Relaxed surfaces of InRuO4 (P21/c)

Miller indices refer to the conventional cell with roughly a = 5.8 Å, b = 4.8 Å, c = 5.6 Å, beta = 109.8°. A slab's termination, or an adsorbate's site, needn't be the most stable one. Unless it was free, the lattice is the bulk crystal's, which may come from another functional.

A (11-1) slab with H added as an adsorbate (1 H, 12 In, 48 O and 12 Ru atoms, net moment 0.8 μB), relaxed in r2SCAN with the first 44 atoms held:
73
Lattice="7.3208 0 0 -1.8563 11.6022 0 0 0 23.7142" pbc="T T F"
O 5.206 2.992 6.005
O 0.617 8.793 6.006
O 6.014 5.736 6.125
O 1.425 11.537 6.125
O 6.059 0.411 7.024
O 1.47 6.212 7.024
O 2.411 2.482 7.144
Ru 5.609 4.307 7.092
O 3.729 5.085 7.1
O 5.143 8.283 7.144
Ru 1.021 10.109 7.092
O -0.86 10.886 7.1
O 0.169 3.599 7.152
O 2.901 9.4 7.152
In 0.577 1.433 7.325
In 3.309 7.234 7.325
In 4.231 1.425 7.44
Ru 1.956 4.367 7.405
In -0.357 7.226 7.44
Ru 4.688 10.168 7.405
O 5.048 3.049 8.531
O 0.46 8.85 8.531
O 6.182 5.606 8.646
O 1.594 11.407 8.646
O 2.03 4.442 9.253
O 4.762 10.243 9.253
O 0.339 1.432 9.378
O 3.071 7.233 9.379
O 3.004 1.84 10.371
O 5.736 7.641 10.371
O 5.315 0.689 10.53
O 0.727 6.49 10.53
In 1.184 2.891 10.607
In 4.844 2.891 10.607
Ru 2.55 5.791 10.607
Ru 6.21 5.791 10.607
In 0.256 8.692 10.607
In 3.916 8.692 10.607
Ru 1.622 11.592 10.607
Ru 5.282 11.592 10.607
O 4.373 5.093 10.684
O -0.216 10.894 10.684
O 6.684 3.941 10.843
O 2.096 9.742 10.843
O 2.019 4.351 11.835
O 4.757 10.153 11.828
O 0.336 1.34 11.956
O 3.07 7.139 11.954
O 3.508 0.146 12.563
O 6.233 5.904 12.589
O 4.642 2.795 12.694
O 0.042 8.612 12.699
Ru 0.402 1.406 13.819
Ru 3.136 7.205 13.802
In 1.799 4.327 13.883
Ru -0.542 7.179 13.941
In 0.889 10.149 13.863
In 4.542 10.128 13.871
O 2.195 2.164 14.026
In 5.427 4.312 13.963
O 1.338 6.483 14.043
O 4.942 7.952 13.952
O 5.949 0.686 14.079
Ru 4.073 1.451 14.072
O -0.033 3.276 14.091
O 2.724 9.083 14.126
O 3.597 5.381 14.243
O -0.966 11.196 14.193
O 3.641 0.047 15.125
O 6.346 5.882 15.146
O 4.492 2.747 15.236
O -0.071 8.634 15.253
H 0.244 8.315 16.104

A (11-1) slab with OH added as an adsorbate (1 H, 12 In, 49 O and 12 Ru atoms, net moment 0.3 μB), relaxed in r2SCAN with the first 44 atoms held:
74
Lattice="7.3208 0 0 -1.8563 11.6022 0 0 0 23.7142" pbc="T T F"
O 5.206 2.992 6.005
O 0.617 8.793 6.006
O 6.014 5.736 6.125
O 1.425 11.537 6.125
O 6.059 0.411 7.024
O 1.47 6.212 7.024
O 2.411 2.482 7.144
Ru 5.609 4.307 7.092
O 3.729 5.085 7.1
O 5.143 8.283 7.144
Ru 1.021 10.109 7.092
O -0.86 10.886 7.1
O 0.169 3.599 7.152
O 2.901 9.4 7.152
In 0.577 1.433 7.325
In 3.309 7.234 7.325
In 4.231 1.425 7.44
Ru 1.956 4.367 7.405
In -0.357 7.226 7.44
Ru 4.688 10.168 7.405
O 5.048 3.049 8.531
O 0.46 8.85 8.531
O 6.182 5.606 8.646
O 1.594 11.407 8.646
O 2.03 4.442 9.253
O 4.762 10.243 9.253
O 0.339 1.432 9.378
O 3.071 7.233 9.379
O 3.004 1.84 10.371
O 5.736 7.641 10.371
O 5.315 0.689 10.53
O 0.727 6.49 10.53
In 1.184 2.891 10.607
In 4.844 2.891 10.607
Ru 2.55 5.791 10.607
Ru 6.21 5.791 10.607
In 0.256 8.692 10.607
In 3.916 8.692 10.607
Ru 1.622 11.592 10.607
Ru 5.282 11.592 10.607
O 4.373 5.093 10.684
O -0.216 10.894 10.684
O 6.684 3.941 10.843
O 2.096 9.742 10.843
O 2.035 4.387 11.804
O 4.768 10.161 11.821
O 0.333 1.348 11.959
O 3.045 7.078 11.951
O 3.488 0.194 12.56
O 6.245 5.973 12.554
O 4.631 2.73 12.679
O -0.01 8.548 12.67
In 0.832 10.173 13.749
Ru 0.395 1.426 13.804
In 5.443 4.364 13.764
O 2.66 9.133 13.837
In 1.778 4.357 13.882
In 4.491 10.164 13.872
Ru 3.119 7.239 13.995
O 4.923 8.004 14.017
O 5.942 0.703 14.11
Ru 4.065 1.48 14.12
O 2.185 2.2 14.052
O -0.052 3.324 14.052
O 3.612 5.348 14.102
O 1.327 6.489 14.088
Ru -0.537 7.292 14.107
O -0.987 11.173 14.187
O 3.655 0.048 15.074
O 6.332 5.882 15.078
O 4.472 2.79 15.206
O -0.061 8.577 15.205
O 3.12 7.417 15.892
H 2.222 7.265 16.216

A (11-1) slab (16 In, 64 O and 16 Ru atoms), relaxed in r2SCAN+rVV10:
96
Lattice="7.2998 0 0 -1.8225 11.5825 0 0 0 26.9774" pbc="T T F"
O 5.157 3.042 7.185
O 0.596 8.833 7.185
O 5.991 5.715 7.281
O 1.429 11.506 7.281
O 6.037 0.289 8.145
O 1.476 6.08 8.144
O 2.329 2.605 8.203
O 5.067 8.395 8.203
In 4.194 1.467 8.347
In -0.368 7.258 8.346
Ru 5.558 4.324 8.392
Ru 0.997 10.115 8.391
In 0.522 1.453 8.528
O 0.107 3.596 8.548
O 3.719 5.103 8.489
In 3.26 7.244 8.528
O 2.845 9.388 8.548
O -0.842 10.893 8.488
Ru 1.924 4.361 8.751
Ru 4.662 10.152 8.751
O 4.963 2.892 9.698
O 0.402 8.683 9.697
O 6.136 5.745 9.842
O 1.574 11.537 9.842
O 1.959 4.422 10.534
O 4.699 10.214 10.533
O 0.321 1.381 10.629
O 3.06 7.172 10.629
Ru 3.446 0.038 11.716
O 2.927 1.884 11.683
In 4.801 2.909 11.741
Ru 6.185 5.83 11.716
O 5.665 7.675 11.682
In 0.24 8.7 11.741
O 5.268 0.72 11.763
O 0.707 6.511 11.764
Ru 7.117 0.049 11.922
O 6.641 3.967 11.942
O 4.36 5.089 11.892
Ru 2.556 5.84 11.922
O 2.079 9.758 11.941
O -0.201 10.88 11.893
In 1.117 2.886 11.978
In 3.856 8.678 11.978
O 2.008 4.449 13.109
O 4.746 10.24 13.109
O 0.304 1.323 13.216
O 3.044 7.113 13.216
O 3.536 0.132 13.761
O 6.273 5.923 13.761
O 4.571 2.797 13.869
O 0.009 8.588 13.868
O -0.062 3.279 15.036
In 5.462 4.359 15
O 2.677 9.07 15.036
In 0.901 10.15 15
Ru 4.022 1.405 15.056
O 2.218 2.157 15.085
Ru -0.539 7.196 15.055
O 4.957 7.948 15.086
O 5.872 0.734 15.214
In 1.777 4.337 15.236
O 1.311 6.525 15.213
In 4.516 10.128 15.236
Ru 0.394 1.416 15.261
O 3.652 5.362 15.295
Ru 3.132 7.207 15.262
O -0.909 11.153 15.295
O 3.518 0.073 16.349
O 6.258 5.865 16.349
O 4.618 2.823 16.444
O 0.058 8.614 16.444
O 0.444 1.5 17.135
O 3.181 7.292 17.135
O 1.616 4.354 17.28
O 4.354 10.145 17.28
Ru 4.655 2.885 18.226
Ru 0.093 8.676 18.226
In 3.318 0.001 18.45
O 6.472 3.649 18.429
In 6.057 5.792 18.45
O 1.91 9.44 18.43
O 2.86 2.143 18.49
O 5.598 7.934 18.489
Ru 1.021 2.922 18.586
In 2.385 5.779 18.631
Ru 3.759 8.713 18.586
In 5.123 11.57 18.631
O 5.103 1.165 18.832
O 4.251 4.641 18.774
O 0.542 6.957 18.833
O -0.311 10.432 18.775
O 0.588 1.53 19.696
O 3.327 7.322 19.696
O 1.421 4.203 19.793
O 4.16 9.995 19.793

A (10-1) slab (12 In, 48 O and 12 Ru atoms), relaxed in r2SCAN+rVV10:
72
Lattice="4.7295 0 0 0 12.8123 0 0 0 27.827" pbc="T T F"
O 2.722 3.543 7.045
O 2.722 9.949 7.045
O 3.317 6.249 7.359
O 3.317 12.655 7.359
In 2.346 1.622 8.248
Ru 2.549 4.837 8.229
In 2.346 8.028 8.248
Ru 2.549 11.244 8.228
O 1.301 6.161 8.741
O 1.301 12.567 8.741
O 1.385 3.333 9.082
O 1.385 9.739 9.082
O 4.023 1.7 9.446
O 4.023 8.106 9.446
O 3.732 4.69 9.602
O 3.732 11.096 9.602
In 0.095 0.045 10.515
Ru 0.046 3.197 10.484
In 0.095 6.451 10.515
Ru 0.046 9.603 10.484
O 1.071 1.774 11.318
O 1.071 8.18 11.318
O 0.86 4.731 11.385
O 0.86 11.137 11.385
O 3.152 0.183 11.773
O 3.152 6.589 11.773
O 3.428 3.058 11.87
O 3.428 9.464 11.87
Ru 2.418 1.648 12.769
In 2.406 4.851 12.765
Ru 2.418 8.054 12.769
In 2.406 11.257 12.765
O 1.413 0.226 13.65
O 1.413 6.632 13.65
O 1.626 3.112 13.713
O 1.626 9.518 13.713
O 3.991 5.019 14.114
O 3.991 11.425 14.114
O 3.778 1.499 14.177
O 3.778 7.905 14.177
Ru 0.053 0.077 15.058
In 0.041 3.28 15.062
Ru 0.053 6.483 15.058
In 0.041 9.686 15.062
O 1.063 5.073 15.957
O 1.063 11.48 15.957
O 0.787 1.542 16.054
O 0.787 7.948 16.054
O 3.225 3.4 16.442
O 3.225 9.806 16.442
O 3.435 6.358 16.509
O 3.435 12.764 16.509
In 2.46 1.68 17.312
Ru 2.41 4.934 17.343
In 2.46 8.086 17.312
Ru 2.41 11.34 17.343
O 1.367 3.441 18.225
O 1.367 9.848 18.225
O 1.658 0.025 18.381
O 1.658 6.431 18.381
O 3.749 4.798 18.745
O 3.749 11.204 18.745
O 3.666 1.97 19.086
O 3.666 8.376 19.086
In 4.711 0.103 19.579
Ru 0.185 3.294 19.598
In 4.711 6.509 19.579
Ru 0.185 9.7 19.599
O 0.952 1.883 20.467
O 0.952 8.289 20.468
O 0.357 4.589 20.782
O 0.357 10.995 20.782

A (11-1) slab (24 In, 96 O and 24 Ru atoms), relaxed in r2SCAN+rVV10 with the first 48 atoms held:
144
Lattice="7.2998 0 0 -1.8225 11.5825 0 0 0 33.5741" pbc="T T F"
O 3.519 0.117 13.807
O 6.258 5.908 13.807
O 4.568 2.818 13.913
O 0.007 8.609 13.913
O -0.091 3.295 14.999
O 2.648 9.086 14.999
Ru 0.388 1.452 15.138
Ru 4.038 1.452 15.138
O 2.204 2.173 15.073
In 1.757 4.347 15.138
In 5.407 4.347 15.138
Ru -0.523 7.243 15.138
Ru 3.126 7.243 15.138
O 4.943 7.964 15.073
In 0.846 10.138 15.138
In 4.496 10.138 15.138
O 5.872 0.731 15.203
O 1.31 6.522 15.203
O 3.605 5.399 15.276
O -0.956 11.191 15.276
O 3.508 0.085 16.362
O 6.246 5.876 16.362
O 4.556 2.786 16.469
O -0.005 8.577 16.469
O 0.455 1.566 17.105
O 3.193 7.357 17.105
O 1.504 4.267 17.212
O 4.242 10.058 17.212
O 4.145 4.744 18.298
O -0.417 10.535 18.298
In 3.254 0.005 18.436
In 6.904 0.005 18.436
Ru 0.974 2.901 18.436
Ru 4.623 2.901 18.436
O 6.439 3.622 18.371
In 2.343 5.796 18.436
In 5.993 5.796 18.436
Ru 0.062 8.692 18.436
Ru 3.712 8.692 18.436
O 1.878 9.413 18.371
O 2.807 2.18 18.501
O 5.546 7.971 18.501
O 5.102 1.057 18.575
O 0.541 6.848 18.575
O 0.443 1.534 19.661
O 3.182 7.325 19.661
O 1.492 4.235 19.767
O 4.231 10.026 19.767
O 5.172 3.031 7.234
O 0.611 8.822 7.234
O 5.997 5.715 7.316
O 1.436 11.507 7.316
O 6.036 0.293 8.123
O 1.475 6.085 8.124
O 2.332 2.611 8.176
O 5.071 8.402 8.176
In 4.192 1.463 8.409
Ru 5.561 4.329 8.428
In -0.37 7.255 8.409
Ru 1 10.121 8.428
In 0.524 1.458 8.481
O 3.719 5.109 8.473
In 3.263 7.249 8.481
O -0.841 10.9 8.474
O 0.111 3.597 8.565
O 2.85 9.389 8.565
Ru 1.928 4.367 8.724
Ru 4.667 10.158 8.724
O 4.94 2.915 9.744
O 0.379 8.707 9.744
O 6.135 5.747 9.88
O 1.574 11.538 9.88
O 1.968 4.432 10.51
O 4.706 10.223 10.51
O 0.317 1.37 10.588
O 3.056 7.161 10.588
O 2.924 1.878 11.717
O 5.663 7.669 11.717
Ru 3.445 0.03 11.782
O 5.27 0.719 11.783
In 4.794 2.908 11.799
Ru 6.184 5.821 11.782
O 0.709 6.51 11.783
In 0.233 8.699 11.799
Ru 7.115 0.043 11.879
In 1.115 2.889 11.9
O 6.643 3.959 11.947
O 4.355 5.094 11.901
Ru 2.554 5.834 11.879
In 3.854 8.68 11.9
O 2.082 9.75 11.947
O -0.206 10.885 11.901
O 2.014 4.433 13.053
O 4.753 10.224 13.053
O 0.296 1.346 13.174
O 3.035 7.138 13.174
O 4.715 3.006 20.4
O 0.154 8.797 20.4
O 5.736 5.711 20.521
O 1.175 11.502 20.521
O 5.668 0.393 21.627
O 1.107 6.184 21.627
In 3.896 1.464 21.674
Ru 5.196 4.309 21.695
O 3.395 5.05 21.673
In -0.665 7.255 21.674
Ru 0.635 10.1 21.695
O -1.166 10.841 21.673
In 0.218 1.444 21.775
O -0.258 3.633 21.791
Ru 1.566 4.322 21.792
In 2.956 7.235 21.775
O 2.48 9.424 21.791
Ru 4.305 10.114 21.792
O 2.087 2.475 21.857
O 4.826 8.266 21.857
O 4.695 2.982 22.986
O 0.133 8.774 22.986
O 5.782 5.711 23.065
O 1.221 11.503 23.065
O 1.615 4.397 23.694
O 4.354 10.188 23.694
O 0.071 1.437 23.83
O 2.81 7.228 23.83
Ru 5.821 5.777 24.85
Ru 1.261 11.568 24.85
O 4.901 0.755 25.009
O 0.339 6.546 25.009
Ru 6.75 0.023 25.146
In 4.487 2.895 25.093
O 4.03 5.034 25.1
Ru 2.189 5.814 25.146
In -0.074 8.686 25.093
O -0.531 10.826 25.101
In 0.819 2.889 25.165
In 3.558 8.68 25.165
O 2.679 1.742 25.398
O 5.418 7.533 25.399
O 6.275 4.059 25.451
O 1.714 9.85 25.45
O -0.161 1.322 26.34
O 1.753 4.428 26.258
O 2.578 7.113 26.34
O 4.492 10.22 26.258

A (101) slab (16 In, 64 O and 16 Ru atoms), relaxed in r2SCAN+rVV10:
96
Lattice="4.7295 0 0 0 18.4118 0 0 0 25.944" pbc="T T F"
O 1.697 1.848 6.143
O 1.697 11.053 6.143
O 3.897 8.032 7.114
O 3.897 17.238 7.113
Ru 2.448 2.507 7.474
O 3.709 3.774 7.474
O 1.008 5.339 7.522
In 2.417 6.771 7.482
Ru 2.448 11.712 7.474
O 3.71 12.979 7.475
O 1.008 14.545 7.522
In 2.418 15.976 7.482
O 3.106 1.268 8.742
O 3.106 10.473 8.743
O 1.292 2.981 8.865
Ru 0.035 4.544 8.929
In 4.466 8.836 8.926
O 1.293 12.187 8.865
Ru 0.035 13.749 8.929
In 4.466 18.041 8.925
O 1.511 7.744 9.149
O 1.511 16.95 9.148
O 3.45 5.993 9.219
O 3.451 15.198 9.219
O 3.869 3.539 10.336
O 3.87 12.744 10.336
O 1.044 5.275 10.433
O 1.044 14.481 10.433
O 0.688 0.714 10.642
In 2.328 2.066 10.59
Ru 2.302 6.747 10.619
O 0.688 9.921 10.643
In 2.328 11.272 10.591
Ru 2.302 15.952 10.618
O 3.565 8.243 10.776
O 3.565 17.449 10.775
O 1.236 7.556 12.031
O 1.236 16.761 12.031
In 4.651 4.385 12.125
O 3.126 5.836 12.064
In 4.651 13.591 12.126
O 3.126 15.041 12.063
Ru 4.687 9.038 12.163
Ru 4.687 18.244 12.162
O 3.388 1.303 12.346
O 1.494 3.006 12.307
O 3.388 10.509 12.346
O 1.494 12.212 12.307
O 1.023 0.626 13.598
O 3.858 8.129 13.637
O 1.023 9.832 13.598
O 3.858 17.335 13.637
Ru 2.322 2.097 13.781
In 2.286 6.751 13.819
Ru 2.322 11.303 13.782
In 2.286 15.956 13.818
O 3.601 3.579 13.913
O 0.761 5.299 13.88
O 3.601 12.785 13.913
O 0.761 14.505 13.881
O 1.2 2.892 15.168
O 1.2 12.098 15.169
O 3.053 1.214 15.301
Ru 4.666 4.388 15.325
O 3.052 10.421 15.302
Ru 4.666 13.595 15.326
In 4.693 9.069 15.354
In 4.693 18.275 15.353
O 3.409 5.86 15.511
O 3.409 15.066 15.511
O 1.504 7.596 15.608
O 1.505 16.803 15.608
O 1.086 5.142 16.725
O 1.086 14.349 16.725
O 3.876 3.391 16.795
O 3.876 12.597 16.796
In 2.102 2.299 17.018
Ru 2.4 6.591 17.015
In 2.102 11.506 17.019
Ru 2.4 15.798 17.015
O 3.657 8.154 17.079
O 3.658 17.36 17.079
O 0.741 0.662 17.201
O 0.742 9.867 17.202
O 3.373 5.796 18.422
O 3.373 15.002 18.422
In 0.053 4.364 18.461
O 1.344 7.361 18.47
Ru 0.083 8.628 18.47
In 0.053 13.571 18.462
O 1.345 16.568 18.469
Ru 0.083 17.835 18.47
O 1.532 3.103 18.83
O 1.532 12.309 18.831
O 4.061 0.082 19.801
O 4.062 9.287 19.801

A (111) slab (16 In, 64 O and 16 Ru atoms), relaxed in r2SCAN+rVV10:
96
Lattice="7.2998 0 0 3.1345 14.4064 0 0 0 24.4135" pbc="T T F"
O 4.37 2.267 7.148
O 5.938 9.471 7.148
O 1.881 0.343 7.363
O 6.586 4.358 7.447
O 3.448 7.546 7.363
O 8.153 11.561 7.447
O 1.712 5.538 7.776
O 3.279 12.741 7.776
In 2.702 2.123 8.233
In 4.269 9.326 8.233
In 6.047 2.412 8.251
Ru 7.173 5.789 8.35
Ru 3.412 6.001 8.312
In 7.615 9.616 8.251
Ru 8.741 12.992 8.35
Ru 4.979 13.205 8.312
O 5.353 6.31 8.849
O 6.921 13.513 8.849
O 6.168 0.419 8.929
O 7.735 7.623 8.929
O 0.855 2.69 9.079
O 2.422 9.893 9.079
O 3.617 4.187 9.179
O 5.184 11.39 9.179
O 3.052 6.761 9.946
O 4.62 13.964 9.946
O 7.61 5.298 10.089
O 9.178 12.502 10.089
O 3.504 1.794 10.177
O 5.071 8.997 10.177
O 5.921 3.089 10.3
O 7.488 10.292 10.3
Ru 7.771 3.432 10.838
Ru 9.339 10.635 10.839
In 6.936 0.026 10.852
Ru 4.061 3.496 10.866
In 4.958 7.038 10.913
In 8.503 7.23 10.852
Ru 5.628 10.699 10.866
In 6.525 14.241 10.913
O 2.25 3.883 11.47
O 3.817 11.087 11.47
O 0.628 1.727 11.7
O 4.659 5.129 11.687
O 2.195 8.93 11.7
O 6.226 12.332 11.687
O 5.181 0.261 11.937
O 6.748 7.464 11.937
O 7.271 4.278 12.476
O 8.838 11.482 12.476
O 4.524 2.812 12.713
O 2.06 6.613 12.727
O 6.091 10.015 12.713
O 3.627 13.817 12.727
O 2.902 0.656 12.943
O 4.47 7.859 12.943
Ru 1.091 1.043 13.547
In 1.761 4.705 13.5
Ru 2.658 8.247 13.547
In 3.329 11.908 13.5
Ru 4.68 1.107 13.575
In 5.516 4.513 13.561
Ru 6.248 8.31 13.575
In 7.083 11.716 13.561
O 6.531 1.451 14.114
O 8.098 8.654 14.114
O 1.648 2.745 14.236
O 3.215 9.949 14.236
O 6.408 6.444 14.325
O 7.976 13.647 14.325
O 3.667 4.982 14.467
O 5.234 12.185 14.467
O 1.535 0.353 15.235
O 3.102 7.556 15.235
O 4.297 1.849 15.334
O 5.864 9.053 15.334
O 6.284 4.12 15.485
O 7.851 11.323 15.485
O 1.366 5.432 15.565
O 2.933 12.636 15.565
Ru 3.307 5.741 16.102
Ru 6.846 5.954 16.064
Ru 4.875 12.944 16.102
Ru 8.413 13.157 16.064
In 6.404 2.127 16.162
In 2.45 2.417 16.18
In 7.971 9.33 16.162
In 4.017 9.62 16.18
O 5.008 6.205 16.638
O 6.575 13.408 16.638
O 5.866 0.181 16.966
O 7.433 7.384 16.966
O 3.271 4.196 17.051
O 4.838 11.399 17.051
O 0.781 2.272 17.266
O 2.349 9.475 17.266

A (010) slab (12 In, 48 O and 12 Ru atoms), relaxed in r2SCAN+rVV10:
72
Lattice="5.5605 0 0 1.6302 10.6042 0 0 0 28.2461" pbc="T T F"
O 2.168 3.846 7.114
O 5.763 9.149 7.115
O 5.728 1.891 7.345
O 3.763 7.194 7.345
Ru 1.586 2.627 8.257
In 3.561 5.247 8.257
Ru 5.181 7.929 8.258
In 7.156 10.549 8.257
O 1.948 0.837 8.736
O 5.543 6.139 8.736
O 3.366 3.324 9.168
O 1.401 8.626 9.168
O 0.584 3.382 9.581
O 4.18 8.684 9.581
O 4.554 0.883 9.843
O 2.589 6.185 9.843
In 2.764 0.1 10.625
Ru 4.519 2.699 10.579
In 6.359 5.402 10.625
Ru 2.553 8.001 10.579
O 4.591 4.513 11.28
O 2.626 9.815 11.28
O 2.975 2.047 11.533
O 6.57 7.349 11.533
O 5.782 2.067 11.958
O 3.817 7.37 11.958
O 1.81 4.472 12.197
O 5.406 9.774 12.197
In 5.562 0.06 12.929
In 3.597 5.362 12.929
Ru 1.761 2.719 12.954
Ru 5.356 8.021 12.954
O 1.766 0.958 13.709
O 5.362 6.26 13.709
O 3.341 3.387 13.903
O 1.376 8.689 13.903
O 0.561 3.387 14.344
O 4.157 8.689 14.344
O 4.546 0.958 14.538
O 2.581 6.26 14.538
In 2.782 0.06 15.318
Ru 4.541 2.719 15.292
In 6.377 5.362 15.317
Ru 2.576 8.021 15.292
O 4.591 4.472 16.049
O 2.625 9.774 16.049
O 3.002 2.068 16.288
O 6.598 7.37 16.288
O 5.755 2.047 16.713
O 3.79 7.349 16.713
O 1.811 4.513 16.966
O 5.406 9.815 16.966
In 5.544 0.1 17.621
In 3.579 5.402 17.621
Ru 1.738 2.699 17.667
Ru 5.334 8.001 17.667
O 1.774 0.883 18.403
O 5.369 6.185 18.403
O 3.365 3.382 18.665
O 1.4 8.684 18.665
O 0.586 3.324 19.078
O 4.181 8.626 19.078
O 4.728 0.837 19.51
O 2.763 6.139 19.51
Ru 4.366 2.627 19.989
In 6.341 5.247 19.989
Ru 2.401 7.929 19.989
In 4.376 10.549 19.99
O 2.948 1.892 20.901
O 6.543 7.193 20.902
O 4.948 3.847 21.132
O 2.983 9.149 21.132

A (001) slab (8 In, 32 O and 8 Ru atoms), relaxed in r2SCAN+rVV10:
48
Lattice="4.7295 0 0 0 11.3091 0 0 0 24.1037" pbc="T T F"
O 0.966 3.755 7.292
O 0.966 9.41 7.292
O 1.575 0.68 7.472
O 1.575 6.335 7.472
In 0.12 2.041 8.177
Ru 2.165 4.787 8.224
In 0.12 7.695 8.176
Ru 2.164 10.441 8.224
O 3.14 3.096 8.713
O 3.14 8.75 8.712
O 3.751 0.193 9.05
O 3.751 5.848 9.05
O 1.409 4.652 9.912
O 1.409 10.306 9.912
O 0.793 1.715 10.141
O 0.793 7.37 10.141
Ru 4.677 0.09 10.731
In 2.465 2.836 10.724
Ru 4.677 5.745 10.731
In 2.465 8.491 10.724
O 3.987 4.098 11.391
O 3.987 9.752 11.391
O 3.328 1.104 11.657
O 3.328 6.759 11.656
O 0.963 0.005 12.447
O 0.963 5.66 12.447
O 1.622 2.666 12.713
O 1.622 8.321 12.713
Ru 2.312 1.018 13.373
In 0.1 3.928 13.38
Ru 2.312 6.673 13.373
In 0.1 9.582 13.38
O 3.158 5.049 13.963
O 3.158 10.703 13.963
O 3.774 2.112 14.192
O 3.774 7.767 14.192
O 1.386 0.916 15.053
O 1.386 6.571 15.053
O 0.776 3.668 15.391
O 0.776 9.323 15.391
Ru 4.529 1.977 15.88
In 2.485 4.723 15.927
Ru 4.529 7.632 15.88
In 2.484 10.378 15.927
O 3.94 0.429 16.632
O 3.94 6.084 16.631
O 3.331 3.008 16.812
O 3.331 8.663 16.812

A (30-2) slab (12 In, 48 O and 12 Ru atoms), relaxed in r2SCAN+rVV10:
72
Lattice="4.7295 0 0 0 16.5844 0 0 0 25.9467" pbc="T T F"
O 2.92 15.851 7.149
O 4.478 6.428 7.25
O 1.009 2.555 7.794
In 0.268 4.354 8.065
O 3.738 8.927 8.148
Ru 2.324 15.377 8.623
Ru 4.571 7.407 8.709
O 1.12 14.071 8.786
O 3.146 4.19 8.947
O 3.906 12.36 8.922
O 1.056 5.874 9.244
In 2.309 2.251 9.369
In 4.61 10.444 9.405
O 1.049 8.601 9.527
O 1.625 0.262 9.644
O 3.619 15.128 9.942
O 3.402 6.937 10.028
Ru 4.692 13.428 10.195
Ru 2.403 5.249 10.457
O 1.044 11.817 10.61
O 3.978 1.952 10.661
O 1.377 3.617 10.772
O 3.137 10.142 10.814
In 0.056 0.039 11.139
In 2.224 8.314 11.351
O 0.839 14.687 11.45
O 3.392 12.912 11.596
O 3.748 4.685 11.685
O 1.565 6.419 11.796
Ru 2.305 11.371 12.045
Ru 0.023 3.075 12.094
O 1.016 1.458 12.505
O 1.194 9.796 12.481
O 3.185 16.435 12.52
O 3.888 8.05 12.639
In 2.37 14.47 12.824
In 0.006 6.126 13.123
O 1.523 12.546 13.307
O 3.381 2.554 13.441
O 0.82 4.161 13.426
O 3.558 10.8 13.465
Ru 2.388 0.936 13.852
Ru 4.669 9.225 13.901
O 3.93 14.178 14.15
O 1.384 15.911 14.261
O 1.027 7.684 14.35
O 3.203 5.909 14.496
In 4.589 12.282 14.595
In 2.421 3.973 14.807
O 0.772 10.454 15.132
O 3.742 0.394 15.173
O 1.613 2.059 15.285
O 3.409 8.779 15.336
Ru 0.038 15.347 15.489
Ru 2.327 7.168 15.751
O 1.038 13.659 15.918
O 1.254 5.468 16.005
O 3.99 3.749 16.302
O 3.414 11.995 16.418
In 2.246 10.152 16.54
In 4.674 1.761 16.577
O 3.421 14.722 16.702
O 1.542 8.237 17.024
O 0.781 16.406 16.999
O 3.485 6.525 17.159
Ru 2.206 13.189 17.237
Ru 4.689 5.219 17.324
O 1.373 11.67 17.798
In 2.633 16.242 17.881
O 3.374 1.457 18.152
O 2.114 14.168 18.696
O 0.554 4.744 18.799

A (12-2) slab (12 In, 48 O and 12 Ru atoms, net moment 1.1 μB), relaxed in r2SCAN+rVV10 with the first 28 atoms held:
72
Lattice="7.2998 0 0 1.2417 10.6567 0 0 0 25.8024" pbc="T T F"
O 2.022 2.611 10.795
O 6.51 9.323 10.842
O 4.215 10.413 11.12
O 7.814 6.939 11.423
In 1.171 0.714 11.578
In 4.821 0.714 11.578
O 3.071 5.146 11.732
O 6.67 1.672 12.035
O 4.375 2.762 12.313
O 1.563 9.474 12.36
Ru 2.541 3.468 12.474
Ru 6.191 3.468 12.474
O 0.707 4.173 12.635
O 4.761 8.117 12.587
O 5.712 5.263 12.913
O 2.011 1.789 13.215
In 3.91 6.221 13.37
In 7.56 6.221 13.37
O 5.81 10.653 13.525
O 2.108 7.179 13.827
O 7.113 8.269 14.105
O 3.06 4.325 14.153
Ru 1.63 8.974 14.266
Ru 5.279 8.974 14.266
O 6.258 2.968 14.38
O 3.446 9.68 14.427
O 7.209 0.114 14.705
O 4.749 7.296 15.008
O 5.738 0.41 7.059
In 0.153 0.541 8.079
O 2.206 1.335 8.071
O 6.013 4.829 8.108
In 4.06 0.282 8.209
O 7.38 2.567 8.725
O 4.641 9.1 8.788
Ru 1.924 3.114 9.017
Ru 5.6 3.314 9.019
O 3.73 3.879 8.977
O 7.923 7.883 9.003
O 1.497 5 9.149
O 4.964 1.542 9.626
In 7.005 6.043 9.598
In 3.282 5.889 9.807
O 1.584 10.343 9.917
O 5.134 6.807 10.105
O 2.884 7.898 10.476
O 6.154 4.113 10.583
Ru 1.035 8.601 10.636
Ru 4.695 8.647 10.595
In 5.45 1.132 15.146
In 1.757 1.058 15.203
O 7.364 5.554 15.354
O 3.616 2.02 15.688
Ru 3.119 3.818 15.945
O 1.348 3.099 15.965
O 5.784 9.921 16.011
O 1.633 8.296 16.11
Ru 6.795 3.806 16.189
O 4.926 4.495 16.31
O 6.321 2.151 16.804
O 2.703 5.471 16.832
In 4.556 6.51 16.94
In 0.848 6.445 17.118
O 1.712 0.11 17.159
O 4.052 8.479 17.521
Ru 2.042 9.304 17.632
O 6.326 7.478 17.726
O 7.176 4.649 17.76
Ru 5.768 9.264 17.76
O 7.694 9.927 17.854
O 1.903 7.75 18.548
O 5.453 10.021 19.2
